Relaxed structures from a DFT study of a regular Si-N bond near the interface of nitrided SiO2 on Si(001)

They can include metastable forms and reference structures, such as a clean host or a free molecule. Learned potentials proposed many of the starting structures, and made any amorphous part.

A reaction's end (FH6N9O79Si169), relaxed in r2SCAN:
264
Lattice="12.1738 0 0 0 12.1738 0 0.1774 0.0424 29.7856" pbc="T T T"
O 0.746 5.768 0.132
O 4.861 9.847 0.168
O 7.216 2.59 0.303
Si 10.694 11.722 0.335
Si 1.611 0.289 0.37
Si 8.764 3.048 0.556
O 1.291 3.408 0.639
Si 4.034 5.382 0.551
Si 10.768 7.878 0.596
Si 6.359 10.365 0.61
Si 5.782 1.914 0.666
Si 8.487 6.997 0.729
Si 3.415 9.279 0.723
Si 0.074 6.338 1.56
Si 9.792 1.26 1.735
Si 1.411 2.209 1.748
Si 10.944 9.874 1.807
Si 4.854 3.663 1.902
Si 8.611 4.964 1.883
Si 3.757 7.29 1.873
Si 7.348 8.645 1.905
Si 6.104 0.036 2.001
Si 2.419 10.936 1.967
Si 11.643 1.842 3.101
Si 10.558 5.439 3.09
Si 1.839 6.754 3.123
Si 8.027 0.616 3.217
Si 6.738 4.322 3.196
Si 5.557 7.917 3.242
Si 9.167 9.284 3.245
Si 0.595 10.301 3.245
Si 3.079 2.969 3.251
Si 4.241 11.641 3.299
Si 9.857 7.326 4.445
Si 0.036 0.025 4.529
Si 7.379 2.474 4.533
Si 11.054 3.648 4.522
Si 2.43 4.883 4.485
Si 6.148 6.104 4.599
Si 1.252 8.505 4.586
Si 4.899 9.759 4.568
Si 3.701 1.245 4.688
Si 8.58 11.027 4.659
Si 5.574 1.86 5.948
Si 9.207 3.079 5.89
Si 0.662 4.277 5.912
Si 4.27 5.487 5.88
Si 8.026 6.72 5.867
Si 11.602 7.916 5.918
Si 3.087 9.133 5.927
Si 6.725 10.378 5.938
Si 1.836 0.621 5.953
Si 10.43 11.612 5.96
Si 6.142 0.022 7.304
Si 9.805 1.267 7.286
Si 1.261 2.469 7.292
Si 4.917 3.69 7.276
Si 8.601 4.907 7.262
Si 0.046 6.1 7.279
Si 3.692 7.301 7.276
Si 7.374 8.531 7.253
Si 11.021 9.751 7.284
Si 2.472 10.957 7.284
Si 7.984 0.627 8.636
Si 3.094 3.07 8.645
Si 6.752 4.313 8.621
Si 10.407 5.513 8.648
Si 1.871 6.706 8.649
Si 5.538 7.913 8.616
Si 9.183 9.146 8.632
Si 4.302 11.579 8.636
Si 11.618 1.87 8.655
Si 0.67 10.336 8.656
Si 3.689 1.232 9.984
Si 7.37 2.468 9.96
Si 11.029 3.703 10.006
Si 2.506 4.901 10.026
Si 6.151 6.122 10.02
Si 9.787 7.334 10.019
Si 1.26 8.513 10.035
Si 4.9 9.735 9.982
Si 8.576 10.964 9.992
Si 0.062 12.186 9.974
Si 5.532 1.855 11.295
Si 9.191 3.095 11.324
Si 6.729 10.344 11.325
Si 10.422 11.566 11.324
Si 1.876 0.603 11.354
Si 0.681 4.286 11.38
Si 4.328 5.543 11.404
Si 7.972 6.721 11.398
Si 11.6 7.93 11.403
Si 3.087 9.125 11.389
Si 9.84 1.254 12.612
Si 6.086 12.182 12.627
Si 1.316 2.438 12.704
Si 4.994 3.679 12.678
Si 8.595 4.878 12.748
Si 7.332 8.554 12.742
Si 2.423 10.941 12.742
Si 12.213 6.091 12.755
Si 3.71 7.359 12.829
Si 10.995 9.778 12.753
Si 7.961 0.664 13.849
Si 11.655 1.8 14.024
Si 3.193 3.055 14.006
Si 4.272 11.556 14.029
Si 6.776 4.262 14.116
Si 10.423 5.413 14.135
Si 1.827 6.728 14.143
Si 9.151 9.19 14.086
Si 5.564 7.98 14.205
Si 0.611 10.353 14.186
Si 8.521 11.133 15.302
Si 3.758 1.226 15.366
Si 7.413 2.366 15.354
Si 2.534 4.838 15.361
Si 9.778 7.308 15.37
Si 12.184 0.043 15.524
Si 11.062 3.538 15.48
Si 6.161 6.051 15.515
Si 1.184 8.524 15.589
Si 4.954 9.89 15.557
Si 5.752 1.297 16.614
Si 1.872 0.904 16.724
Si 9.37 2.398 16.666
Si 0.902 3.852 16.703
Si 4.162 5.819 16.744
Si 7.924 7.009 16.73
Si 6.612 11.242 16.693
Si 10.104 12.176 16.691
Si 3.181 8.893 16.811
Si 11.361 8.126 16.86
H 10.822 9.511 16.913
O 3.703 7.36 17.041
O 7.237 8.52 17.027
O 1.413 2.388 17.275
F 10.388 5.261 17.278
H 5.575 1.859 17.98
O 0.835 4.864 17.98
O 2.343 12.143 17.993
O 9.005 3.163 18.117
O 4.2 5.171 18.249
H 10.211 5.475 18.217
N 9.947 11.361 18.257
O 0.405 10.501 18.394
N 7.166 10.828 18.367
Si 7.018 9.13 18.529
N 2.99 9.485 18.456
Si 1.951 10.805 18.821
Si 8.354 6.737 19.035
O 5.55 8.736 19.033
Si 8.459 11.67 19.118
Si 11.207 7.521 19.219
Si 11.189 10.609 19.218
O 8.16 1.086 19.354
O 8.11 8.322 19.446
Si 8.362 2.688 19.522
Si 0.851 5.226 19.545
O 7.107 5.882 19.578
N 9.93 6.187 19.625
Si 4.057 8.747 19.621
O 0.414 6.794 19.706
Si 3.795 5.6 19.767
O 6.898 3.313 19.887
O 3.704 7.204 19.975
N 10.969 9.038 20.063
O 2.33 5.003 20.151
O 11.859 4.355 20.265
O 1.96 11.053 20.418
O 11.328 11.724 20.409
Si 6.531 4.744 20.563
O 8.759 11.134 20.628
Si 10.351 4.789 20.718
O 4.934 4.928 20.708
N 9.381 3.298 20.808
O 4.042 9.642 20.979
Si 10.076 11.676 21.442
Si 2.912 10.599 21.644
Si 10.743 9.022 21.801
O 7.339 4.995 21.95
O 9.802 0.895 22.117
O 10.483 5.354 22.248
O 9.436 8.185 22.249
Si 9.295 2.403 22.325
O 3.469 11.966 22.299
O 10.489 10.5 22.445
O 12.047 8.473 22.59
O 2.162 9.731 22.769
O 7.832 2.253 23.046
O 5.84 0.514 23.092
O 10.373 3.019 23.343
Si 7.045 5.65 23.399
Si 10.985 4.497 23.541
O 5.448 5.535 23.481
O 7.434 7.216 23.544
Si 4.299 0.331 23.561
O 0.419 4.446 23.603
Si 0.952 9.112 23.621
Si 8.744 8.166 23.728
Si 6.98 1.234 23.997
O 2.894 5.244 24.005
O 3.849 1.786 24.156
O 8.392 9.652 24.301
O 7.789 4.783 24.547
O 7.921 0.08 24.573
Si 4.366 5.437 24.645
O 1.441 7.915 24.589
O 0.364 10.27 24.571
Si 1.568 4.644 24.713
H 9.66 7.53 24.667
O 4.14 11.406 24.741
O 10.37 5.045 24.925
O 10.288 11.452 25.091
O 6.178 1.96 25.247
Si 8.733 10.997 25.156
Si 4.621 2.466 25.443
O 1.871 3.297 25.546
O 4.656 4.088 25.497
O 4.504 6.797 25.509
Si 8.972 4.64 25.651
Si 11.662 10.92 25.747
O 1.087 5.657 25.855
O 5.352 9.397 25.886
Si 0.898 7.231 25.954
Si 4.348 10.658 26.142
O 11.501 7.456 26.213
O 9.052 3.138 26.251
Si 5.258 7.871 26.464
O 0.358 12.057 26.489
O 2.969 10.006 26.713
O 8.359 10.76 26.709
O 6.738 7.363 26.788
N 3.764 2.049 26.899
O 8.708 5.648 26.865
O 11.257 9.888 26.917
Si 2.28 2.937 27.076
O 1.697 7.776 27.233
O 9.213 8.196 27.247
O 4.846 11.751 27.248
Si 10.811 8.405 27.32
O 10.791 1.483 27.473
Si 8.141 7.013 27.487
Si 9.389 2.262 27.583
O 1.143 2.029 27.737
Si 2.862 8.742 27.735
Si 12.239 0.845 27.763
N 8.225 1.047 27.847
H 7.259 1.345 27.783
O 4.296 7.968 27.767
Si 4.203 0.849 28.048
O 2.332 4.252 28.046
Si 8.436 11.548 28.123
O 9.535 3.31 28.83
O 11.343 8.079 28.796
O 9.856 11.329 28.899
O 2.94 0.414 28.968
O 5.342 1.482 29.008
O 7.288 10.852 29.024
O 7.923 6.806 29.06
H 5.118 5.622 29.174
O 2.553 9.191 29.242
N 0.208 0.108 29.345
Si 2.091 4.701 29.605

A reaction's end (FH6N9O79Si169), relaxed in r2SCAN:
264
Lattice="12.1738 0 0 0 12.1738 0 0.1774 0.0424 29.7856" pbc="T T T"
O 0.732 5.774 0.135
O 4.836 9.848 0.18
O 7.197 2.58 0.278
Si 10.675 11.717 0.336
Si 1.579 0.293 0.363
Si 8.748 3.032 0.524
Si 4.019 5.386 0.541
Si 5.764 1.909 0.65
O 1.281 3.412 0.633
Si 10.753 7.872 0.567
Si 6.344 10.348 0.602
Si 8.471 7.006 0.699
Si 3.395 9.277 0.742
Si 0.06 6.347 1.558
Si 9.778 1.261 1.727
Si 1.398 2.213 1.743
Si 8.602 4.963 1.842
Si 10.943 9.867 1.791
Si 4.846 3.665 1.888
Si 3.749 7.286 1.88
Si 7.34 8.641 1.901
Si 6.101 0.035 1.984
Si 2.402 10.948 1.966
Si 11.631 1.848 3.094
Si 10.542 5.442 3.071
Si 1.828 6.76 3.124
Si 8.018 0.622 3.208
Si 3.072 2.976 3.242
Si 6.736 4.329 3.174
Si 5.552 7.921 3.242
Si 9.164 9.285 3.232
Si 0.584 10.305 3.244
Si 4.237 11.65 3.288
Si 9.856 7.331 4.434
Si 0.029 0.034 4.525
Si 7.378 2.486 4.519
Si 11.05 3.658 4.511
Si 2.427 4.889 4.482
Si 6.154 6.109 4.588
Si 1.252 8.515 4.586
Si 4.898 9.771 4.562
Si 8.582 11.034 4.645
Si 3.702 1.256 4.68
Si 1.837 0.632 5.946
Si 5.576 1.877 5.938
Si 9.207 3.088 5.88
Si 0.657 4.287 5.906
Si 4.275 5.503 5.869
Si 8.03 6.73 5.86
Si 11.6 7.925 5.914
Si 3.089 9.149 5.925
Si 6.728 10.394 5.929
Si 10.426 11.623 5.956
Si 7.384 8.548 7.241
Si 6.151 0.043 7.297
Si 9.805 1.281 7.282
Si 1.262 2.481 7.287
Si 4.929 3.713 7.263
Si 8.614 4.919 7.253
Si 0.051 6.112 7.276
Si 3.703 7.317 7.27
Si 11.023 9.764 7.281
Si 2.479 10.974 7.284
Si 7.987 0.649 8.64
Si 3.105 3.101 8.624
Si 6.77 4.326 8.611
Si 10.414 5.528 8.65
Si 1.879 6.726 8.641
Si 5.554 7.933 8.606
Si 9.187 9.164 8.632
Si 4.313 11.603 8.632
Si 11.618 1.883 8.654
Si 0.674 10.357 8.653
Si 0.068 0.032 9.979
Si 3.711 1.274 9.963
Si 7.383 2.493 9.972
Si 11.034 3.718 10.01
Si 2.52 4.923 10.016
Si 6.183 6.141 10.001
Si 9.796 7.352 10.021
Si 1.273 8.535 10.028
Si 4.928 9.758 9.974
Si 8.585 10.986 9.992
Si 1.898 0.667 11.325
Si 5.542 1.878 11.303
Si 9.203 3.12 11.347
Si 6.751 10.361 11.339
Si 10.424 11.587 11.334
Si 0.691 4.311 11.372
Si 4.364 5.558 11.37
Si 7.987 6.737 11.407
Si 11.611 7.959 11.4
Si 3.11 9.156 11.366
Si 6.111 0.033 12.638
Si 9.848 1.273 12.633
Si 1.323 2.477 12.713
Si 5.003 3.709 12.677
Si 12.22 6.116 12.743
Si 2.482 11.016 12.678
Si 8.6 4.905 12.781
Si 3.764 7.375 12.776
Si 7.364 8.568 12.762
Si 11.008 9.803 12.764
Si 7.977 0.676 13.882
Si 11.659 1.841 14.044
Si 3.2 3.103 14.015
Si 4.301 11.582 14.038
Si 6.772 4.27 14.139
Si 1.887 6.742 14.055
Si 9.183 9.178 14.134
Si 0.675 10.481 14.088
Si 10.437 5.464 14.164
Si 5.581 7.991 14.206
Si 1.382 8.65 15.35
Si 8.549 11.135 15.33
Si 3.805 1.273 15.356
Si 7.418 2.375 15.395
Si 2.5 4.884 15.369
Si 12.23 0.097 15.541
Si 11.019 3.574 15.503
Si 6.15 6.065 15.526
Si 9.857 7.323 15.475
Si 5.01 9.911 15.569
Si 11.659 8.375 16.615
H 11.047 9.735 16.609
Si 10.129 0.033 16.689
Si 1.936 0.986 16.723
Si 5.778 1.27 16.651
Si 9.364 2.385 16.724
Si 0.842 3.899 16.71
Si 4.12 5.845 16.759
Si 7.929 6.929 16.79
Si 3.221 8.944 16.782
Si 6.664 11.201 16.753
O 3.658 7.388 17.044
O 7.298 8.459 17.085
O 1.428 2.46 17.281
O 2.521 0.069 17.971
H 5.568 1.848 18.004
O 0.547 4.89 17.976
O 9.038 3.018 18.235
O 4.034 5.156 18.242
O 0.444 10.884 18.344
N 9.971 11.44 18.277
N 2.898 9.503 18.427
N 7.205 10.721 18.417
F 10.056 7.57 18.632
Si 6.969 9.027 18.587
Si 2.012 10.936 18.791
H 9.902 5.39 18.882
Si 11.575 8.026 18.93
O 5.419 8.75 18.904
Si 8.064 6.522 19.114
Si 8.471 11.6 19.162
Si 11.288 10.913 19.261
O 8.023 0.973 19.414
O 6.623 5.87 19.504
Si 8.295 2.561 19.618
Si 0.61 5.248 19.551
O 7.849 8.108 19.604
Si 3.971 8.721 19.585
N 9.314 5.485 19.707
O 0.18 6.822 19.68
Si 3.628 5.562 19.768
O 6.843 3.266 19.874
O 3.62 7.181 19.972
N 11.313 9.322 20.039
O 2.115 5.049 20.106
O 11.671 4.345 20.307
O 1.992 11.129 20.397
Si 6.308 4.662 20.52
O 11.282 12.024 20.464
O 8.854 11.04 20.649
O 4.692 4.754 20.714
Si 10.124 4.511 20.847
O 4.007 9.626 20.937
N 9.308 2.972 20.974
Si 10.1 11.657 21.524
Si 2.932 10.632 21.62
Si 10.956 9.049 21.73
O 7.196 4.937 21.862
O 9.603 8.231 22.09
O 10.287 5.164 22.34
O 3.516 11.989 22.264
O 9.62 0.662 22.438
O 10.716 10.494 22.428
Si 9.246 2.215 22.521
O 12.186 8.412 22.568
O 2.193 9.8 22.776
O 5.837 0.458 23.183
O 7.799 2.218 23.271
Si 7.05 5.657 23.308
O 7.574 7.189 23.34
O 10.407 2.854 23.446
O 5.454 5.665 23.492
Si 4.276 0.325 23.581
O 0.375 4.43 23.601
Si 10.936 4.372 23.609
Si 8.882 8.134 23.561
Si 1.028 9.106 23.631
O 2.898 5.211 23.966
Si 6.943 1.151 24.145
O 3.84 1.792 24.153
O 8.498 9.586 24.228
O 7.783 4.791 24.47
H 9.795 7.465 24.483
Si 4.36 5.446 24.63
O 1.56 7.929 24.603
O 0.38 10.218 24.595
Si 1.561 4.631 24.677
O 4.023 11.405 24.749
O 7.855 12.142 24.697
O 10.348 4.931 25.002
O 10.296 11.411 25.09
Si 8.757 10.901 25.162
O 6.117 1.871 25.376
O 4.683 4.08 25.447
Si 4.585 2.46 25.461
O 1.852 3.291 25.527
Si 8.892 4.582 25.64
O 4.438 6.775 25.554
O 1.115 5.655 25.82
Si 11.67 10.887 25.753
Si 0.957 7.23 25.936
O 5.284 9.397 25.858
O 11.555 7.471 26.146
Si 4.281 10.655 26.142
O 8.923 3.071 26.232
Si 5.222 7.875 26.458
O 0.357 12.037 26.488
O 6.719 7.391 26.742
O 2.92 9.998 26.746
O 8.406 10.632 26.72
N 3.713 2.063 26.907
O 8.586 5.573 26.857
O 11.257 9.867 26.934
Si 2.229 2.944 27.068
O 9.239 8.102 27.135
O 4.797 11.753 27.236
O 1.713 7.733 27.258
Si 10.823 8.363 27.273
O 10.743 1.438 27.425
Si 8.112 6.992 27.439
Si 9.33 2.2 27.549
Si 12.203 0.837 27.746
H 7.22 1.238 27.695
O 1.079 2.046 27.72
N 8.187 0.964 27.817
O 4.302 7.991 27.791
Si 2.85 8.73 27.764
Si 4.162 0.854 28.04
O 2.289 4.261 28.035
Si 8.427 11.473 28.107
O 9.506 3.253 28.79
O 11.316 8.017 28.759
O 9.833 11.298 28.916
O 2.897 0.42 28.955
O 5.305 1.475 29.002
O 7.912 6.853 29.023
O 7.265 10.785 28.999
H 5.104 5.634 29.167
N 0.177 0.114 29.336
O 2.526 9.17 29.27
Si 2.073 4.707 29.596

A reaction's end (FH6N9O79Si169), relaxed in HSE06:
264
Lattice="12.1738 0 0 0 12.1738 0 0.1774 0.0424 29.7856" pbc="T T T"
O 0.734 5.753 0.161
O 4.874 9.836 0.188
O 7.215 2.59 0.335
Si 10.699 11.733 0.346
Si 1.611 0.297 0.381
Si 8.761 3.048 0.577
Si 4.02 5.377 0.577
Si 10.766 7.881 0.618
Si 6.366 10.365 0.627
Si 5.779 1.915 0.682
O 1.286 3.399 0.664
Si 3.425 9.275 0.733
Si 8.494 6.993 0.752
Si 0.069 6.337 1.581
Si 9.792 1.262 1.753
Si 1.408 2.204 1.773
Si 10.942 9.882 1.819
Si 4.854 3.663 1.921
Si 8.611 4.962 1.906
Si 3.753 7.289 1.892
Si 7.35 8.643 1.918
Si 6.101 0.036 2.016
Si 2.42 10.935 1.969
Si 11.64 1.841 3.12
Si 10.558 5.44 3.105
Si 1.836 6.757 3.139
Si 8.026 0.615 3.229
Si 6.737 4.322 3.213
Si 3.08 2.967 3.268
Si 5.557 7.916 3.254
Si 9.167 9.287 3.254
Si 0.597 10.303 3.252
Si 4.237 11.641 3.309
Si 0.036 0.023 4.539
Si 7.379 2.473 4.543
Si 11.056 3.65 4.536
Si 2.43 4.883 4.496
Si 9.857 7.328 4.452
Si 6.147 6.105 4.611
Si 1.251 8.508 4.596
Si 4.897 9.759 4.575
Si 3.701 1.243 4.701
Si 8.579 11.027 4.669
Si 9.207 3.079 5.898
Si 0.664 4.277 5.921
Si 4.269 5.487 5.888
Si 8.028 6.721 5.873
Si 11.601 7.918 5.925
Si 3.088 9.133 5.933
Si 6.723 10.377 5.944
Si 1.836 0.619 5.962
Si 5.575 1.859 5.956
Si 10.431 11.611 5.966
Si 6.143 0.021 7.309
Si 9.807 1.267 7.289
Si 1.263 2.469 7.298
Si 4.917 3.689 7.28
Si 8.601 4.908 7.266
Si 0.047 6.101 7.282
Si 3.692 7.301 7.28
Si 7.375 8.531 7.255
Si 11.02 9.751 7.29
Si 2.474 10.956 7.289
Si 7.986 0.626 8.637
Si 3.096 3.069 8.647
Si 6.753 4.312 8.622
Si 10.408 5.513 8.649
Si 1.872 6.705 8.65
Si 5.539 7.912 8.616
Si 9.183 9.146 8.633
Si 4.303 11.578 8.638
Si 11.62 1.869 8.657
Si 0.672 10.334 8.657
Si 3.691 1.23 9.984
Si 7.372 2.468 9.958
Si 11.031 3.704 10.004
Si 2.508 4.9 10.025
Si 6.152 6.121 10.019
Si 9.787 7.332 10.016
Si 1.262 8.511 10.033
Si 4.902 9.733 9.98
Si 8.578 10.964 9.99
Si 0.065 12.185 9.972
Si 5.536 1.853 11.291
Si 9.194 3.095 11.319
Si 6.731 10.342 11.319
Si 10.426 11.564 11.318
Si 1.879 0.601 11.35
Si 0.684 4.285 11.377
Si 4.329 5.541 11.401
Si 7.973 6.719 11.393
Si 11.601 7.927 11.397
Si 3.089 9.122 11.384
Si 9.844 1.253 12.601
Si 6.088 12.179 12.62
Si 1.319 2.437 12.697
Si 4.997 3.677 12.671
Si 8.597 4.876 12.741
Si 12.214 6.091 12.749
Si 7.335 8.553 12.732
Si 10.998 9.776 12.743
Si 2.426 10.937 12.733
Si 3.712 7.357 12.822
Si 7.966 0.66 13.835
Si 11.656 1.8 14.012
Si 3.197 3.051 13.998
Si 4.276 11.55 14.019
Si 6.779 4.258 14.107
Si 10.424 5.414 14.128
Si 1.828 6.728 14.135
Si 9.156 9.186 14.073
Si 5.567 7.978 14.193
Si 0.615 10.348 14.174
Si 7.417 2.357 15.338
Si 2.533 4.835 15.348
Si 8.531 11.129 15.284
Si 3.762 1.219 15.353
Si 9.779 7.311 15.362
Si 12.188 0.041 15.505
Si 11.062 3.535 15.468
Si 6.164 6.051 15.5
Si 4.96 9.884 15.543
Si 1.186 8.524 15.581
Si 5.759 1.281 16.591
Si 9.373 2.386 16.649
Si 1.873 0.898 16.708
Si 0.903 3.842 16.687
Si 4.163 5.822 16.723
Si 7.921 7.011 16.72
Si 6.625 11.23 16.671
Si 10.112 12.172 16.672
Si 11.361 8.135 16.849
Si 3.186 8.894 16.801
H 10.823 9.522 16.9
O 3.707 7.362 17.015
O 7.222 8.512 17.021
F 10.374 5.268 17.248
O 1.413 2.38 17.252
H 5.582 1.841 17.957
O 0.828 4.847 17.966
O 2.337 12.136 17.977
O 9.012 3.148 18.1
O 4.204 5.176 18.226
H 10.214 5.476 18.18
N 9.96 11.364 18.239
N 7.183 10.826 18.341
N 2.998 9.485 18.446
O 0.413 10.483 18.393
Si 7.02 9.132 18.518
Si 1.956 10.802 18.814
Si 8.361 6.735 19.023
O 5.555 8.764 19.041
Si 8.471 11.673 19.094
Si 11.203 7.517 19.207
Si 11.192 10.6 19.203
O 8.168 1.085 19.334
O 8.108 8.315 19.43
Si 8.369 2.685 19.506
Si 0.853 5.224 19.525
O 7.13 5.867 19.573
N 9.938 6.189 19.611
Si 4.059 8.749 19.616
Si 3.802 5.601 19.743
O 0.414 6.79 19.677
O 6.906 3.306 19.874
O 3.718 7.203 19.952
O 2.334 5.01 20.124
N 10.962 9.033 20.051
O 11.864 4.358 20.253
O 1.976 11.06 20.407
O 11.338 11.715 20.39
Si 6.537 4.736 20.552
O 8.769 11.139 20.602
Si 10.359 4.789 20.705
O 4.941 4.924 20.678
N 9.383 3.304 20.793
O 4.027 9.625 20.983
Si 10.083 11.68 21.415
Si 2.907 10.594 21.642
Si 10.732 9.031 21.789
O 7.325 4.985 21.948
O 9.816 0.904 22.079
O 10.494 5.345 22.235
O 9.427 8.201 22.248
Si 9.301 2.402 22.307
O 3.472 11.949 22.309
O 10.48 10.509 22.425
O 12.034 8.489 22.583
O 2.143 9.735 22.763
O 7.845 2.235 23.037
O 5.835 0.518 23.084
O 10.379 3.015 23.325
Si 7.038 5.65 23.392
Si 10.983 4.492 23.534
O 5.441 5.55 23.473
O 7.442 7.21 23.537
Si 4.302 0.32 23.567
O 0.414 4.448 23.624
Si 0.931 9.127 23.618
Si 8.738 8.174 23.725
Si 6.977 1.232 23.988
O 2.891 5.259 24.012
O 3.841 1.767 24.167
O 8.375 9.651 24.312
O 7.774 4.781 24.544
O 7.904 0.073 24.576
Si 4.367 5.442 24.642
O 1.402 7.932 24.595
O 0.35 10.289 24.565
Si 1.569 4.658 24.724
H 9.663 7.545 24.661
O 4.164 11.395 24.748
O 10.347 5.039 24.908
O 10.269 11.443 25.095
O 6.174 1.964 25.23
Si 8.715 10.996 25.166
Si 4.619 2.465 25.438
O 4.657 4.085 25.476
O 4.523 6.792 25.514
O 1.882 3.317 25.559
Si 8.957 4.642 25.648
Si 11.643 10.917 25.748
O 1.097 5.674 25.863
O 5.351 9.395 25.915
Si 0.881 7.243 25.963
O 11.486 7.435 26.242
Si 4.353 10.661 26.157
O 9.047 3.152 26.269
Si 5.253 7.867 26.481
O 0.326 12.052 26.504
O 2.975 10.014 26.726
O 8.351 10.776 26.723
O 6.724 7.367 26.837
N 3.772 2.064 26.907
O 8.691 5.656 26.852
O 11.247 9.871 26.905
Si 2.284 2.943 27.085
O 1.677 7.807 27.234
O 9.203 8.192 27.26
Si 10.799 8.399 27.335
O 4.834 11.764 27.258
O 10.795 1.512 27.491
Si 8.137 7.009 27.506
Si 9.389 2.278 27.6
O 1.151 2.018 27.721
Si 2.856 8.75 27.741
Si 12.233 0.852 27.771
H 7.266 1.355 27.803
O 4.273 7.953 27.768
N 8.23 1.058 27.864
Si 4.202 0.865 28.059
O 2.324 4.241 28.075
Si 8.441 11.56 28.138
O 11.322 8.092 28.816
O 9.526 3.317 28.852
O 9.864 11.347 28.907
O 2.943 0.443 28.987
O 5.34 1.492 29.022
O 7.951 6.785 29.078
O 7.305 10.864 29.052
H 5.098 5.622 29.2
O 2.566 9.193 29.252
N 0.208 0.123 29.356
Si 2.079 4.691 29.631
